Relaxed structures: I4/mcm RbN3(112) on Pnnm FeSe2(101)

2 cells of RbN3(112) on 3 of FeSe2(101), with [11-1] along [010]; the film is strained by +1.1% and −0.1% in the plane and −0.5% along its normal. The learned potential PET-MAD placed the film on the substrate, for up to three pairs of terminations. DFT then relaxed up to 6 Å on each side of the interface, with the rest of the substrate held and the rest of the film rigid, and the same atoms of each slab alone.

The strained slab of I4/mcm RbN3(112) alone (84 N and 28 Rb atoms), relaxed in r2SCAN+rVV10:
112
Lattice="5.745 0 0 0 17.8779 0 0 0 32" pbc="T T F"
N 0.655 6.652 7.053
N 0.659 15.591 7.054
Rb 4.592 4.455 7.517
Rb 4.595 8.85 7.521
Rb 4.597 13.394 7.516
Rb 4.6 17.789 7.52
N 1.688 1.003 7.594
N 1.684 2.181 7.594
N 1.68 3.36 7.588
N 1.663 6.653 7.645
N 1.682 9.942 7.597
N 1.684 11.121 7.594
N 1.686 12.299 7.585
N 1.669 15.592 7.645
N 2.683 6.654 8.246
N 2.689 15.593 8.244
N 4.268 2.184 9.508
N 4.269 11.123 9.507
N 5.139 2.184 10.302
Rb 2.246 4.426 10.348
N 5.115 5.474 10.345
N 5.115 6.651 10.344
N 5.116 7.828 10.344
N 5.139 11.123 10.302
Rb 2.248 13.365 10.346
N 5.117 14.412 10.345
N 5.117 15.589 10.344
N 5.118 16.767 10.344
Rb 2.248 8.881 10.355
Rb 2.25 17.82 10.354
N 0.262 2.183 11.097
N 0.261 11.122 11.097
N 1.844 6.651 12.429
N 1.844 15.59 12.429
N 2.75 1.013 13.197
N 2.756 2.182 13.182
N 2.761 3.35 13.167
Rb 5.631 4.413 13.185
N 2.756 6.651 13.182
Rb 5.625 8.888 13.18
N 2.75 9.952 13.197
N 2.756 11.12 13.182
N 2.761 12.289 13.167
Rb 5.631 13.352 13.185
N 2.756 15.59 13.182
Rb 5.625 17.827 13.18
N 3.668 6.651 13.936
N 3.668 15.59 13.936
N 5.24 2.182 15.243
N 5.24 11.121 15.243
N 0.407 2.182 15.997
Rb 3.276 4.419 15.995
N 0.401 5.483 16.012
N 0.407 6.651 15.997
N 0.412 7.819 15.982
Rb 3.282 8.883 16
N 0.407 11.12 15.997
Rb 3.276 13.358 15.995
N 0.401 14.422 16.012
N 0.407 15.59 15.997
N 0.412 16.758 15.982
Rb 3.282 17.822 16
N 1.319 2.181 16.751
N 1.319 11.12 16.751
N 2.891 6.651 18.058
N 2.891 15.59 18.058
N 3.797 1.013 18.827
N 3.803 2.182 18.812
N 3.808 3.35 18.797
Rb 0.933 4.413 18.815
N 3.803 6.651 18.812
Rb 0.927 8.888 18.809
N 3.797 9.952 18.827
N 3.803 11.12 18.812
N 3.808 12.289 18.797
Rb 0.933 13.352 18.815
N 3.803 15.59 18.812
Rb 0.927 17.827 18.809
N 4.715 6.651 19.566
N 4.715 15.59 19.566
N 0.554 2.175 20.918
N 0.554 11.113 20.918
Rb 4.299 4.419 21.642
Rb 4.299 13.358 21.642
N 1.414 2.173 21.719
N 1.429 5.477 21.678
N 1.432 6.653 21.677
N 1.434 7.828 21.669
Rb 4.304 8.873 21.653
N 1.414 11.112 21.719
N 1.429 14.416 21.678
N 1.432 15.592 21.677
N 1.434 16.767 21.669
Rb 4.304 17.811 21.653
N 2.277 2.175 22.519
N 2.277 11.114 22.519
N 3.843 6.641 23.781
N 3.843 15.58 23.781
N 4.858 0.999 24.438
N 4.857 2.176 24.422
N 4.855 3.353 24.41
N 4.87 6.64 24.363
N 4.858 9.938 24.438
N 4.857 11.115 24.422
N 4.855 12.292 24.41
N 4.87 15.579 24.363
Rb 1.958 4.451 24.511
Rb 1.957 8.837 24.515
Rb 1.958 13.39 24.511
Rb 1.957 17.776 24.515
N 0.143 6.641 24.936
N 0.143 15.58 24.936
